Relaxed structures: Im-3m Li(100) on Pm-3m HoRh(110)

4 cells of Li(100) on 3 of HoRh(110), with [01-1] along [1-10]; the film is strained by +3.0% and −2.9% in the plane and +0.5% along its normal. The learned potential PET-MAD placed the film on the substrate, for up to three pairs of terminations. DFT then relaxed up to 6 Å on each side of the interface, with the rest of the substrate held and the rest of the film rigid, and the same atoms of each slab alone.

The interface (Ho15Li28Rh15), relaxed in r2SCAN+rVV10:
58
Lattice="0 4.7719 0 -10.1227 0 0 0 0 35.84" pbc="T T F"
Ho -10.121 4.771 6.956
Ho -6.747 4.771 6.956
Ho -3.373 4.771 6.956
Rh -8.433 2.378 7.223
Rh -5.059 2.378 7.223
Rh -1.685 2.378 7.223
Ho -10.12 2.384 9.447
Ho -6.746 2.384 9.447
Ho -3.372 2.384 9.447
Rh -8.435 4.769 9.361
Rh -5.061 4.769 9.361
Rh -1.687 4.769 9.361
Ho -6.748 0 11.861
Ho -3.374 0 11.861
Ho 0 0 11.861
Rh -8.436 2.386 11.861
Rh -5.061 2.386 11.861
Rh -1.687 2.386 11.861
Rh -5.059 0.009 14.249
Ho -6.747 2.419 14.215
Ho -3.364 2.359 14.247
Ho -0.008 2.361 14.247
Rh -8.437 0.01 14.25
Rh -1.686 4.738 14.273
Rh -5.095 2.407 16.448
Rh -8.396 2.41 16.451
Rh -1.686 2.356 16.603
Ho -10.109 4.704 16.635
Ho -3.386 4.699 16.636
Ho -6.747 0.111 16.667
Li -6.733 2.658 18.543
Li -9.542 2.014 18.667
Li -3.928 2.014 18.662
Li -1.674 3.566 19.01
Li -8.91 4.149 20.219
Li -1.672 1.205 20.287
Li -4.526 4.133 20.251
Li -6.707 1.277 20.724
Li -9.363 1.596 22.063
Li -4.068 1.596 22.079
Li -1.648 3.78 22.052
Li -6.725 3.739 22.287
Li -6.715 1.482 23.93
Li -1.653 1.482 23.93
Li -9.245 3.868 23.93
Li -4.184 3.868 23.93
Li -9.247 1.483 25.624
Li -4.186 1.483 25.624
Li -6.717 3.869 25.624
Li -1.655 3.869 25.624
Li -6.718 1.488 27.308
Li -1.657 1.488 27.308
Li -9.249 3.874 27.308
Li -4.188 3.874 27.308
Li -9.253 1.489 29.164
Li -4.192 1.489 29.164
Li -6.722 3.875 29.164
Li -1.661 3.875 29.164

The strained slab of Im-3m Li(100) alone (Li28), relaxed in r2SCAN+rVV10:
28
Lattice="0 4.7719 0 -10.1227 0 0 0 0 24" pbc="T T F"
Li -9.24 1.445 6.681
Li -4.179 1.445 6.681
Li -6.709 3.831 6.681
Li -1.648 3.831 6.681
Li -6.707 1.444 8.543
Li -1.646 1.444 8.543
Li -9.238 3.83 8.543
Li -4.177 3.83 8.543
Li -9.236 1.442 10.264
Li -4.175 1.442 10.264
Li -6.705 3.828 10.264
Li -1.644 3.828 10.264
Li -6.704 1.44 12.001
Li -1.642 1.44 12.001
Li -9.234 3.826 12.001
Li -4.173 3.826 12.001
Li -9.236 1.442 13.695
Li -4.175 1.442 13.695
Li -6.706 3.828 13.695
Li -1.644 3.828 13.695
Li -6.707 1.446 15.378
Li -1.646 1.446 15.378
Li -9.238 3.832 15.378
Li -4.177 3.832 15.378
Li -9.242 1.447 17.235
Li -4.181 1.447 17.235
Li -6.711 3.833 17.235
Li -1.65 3.833 17.235
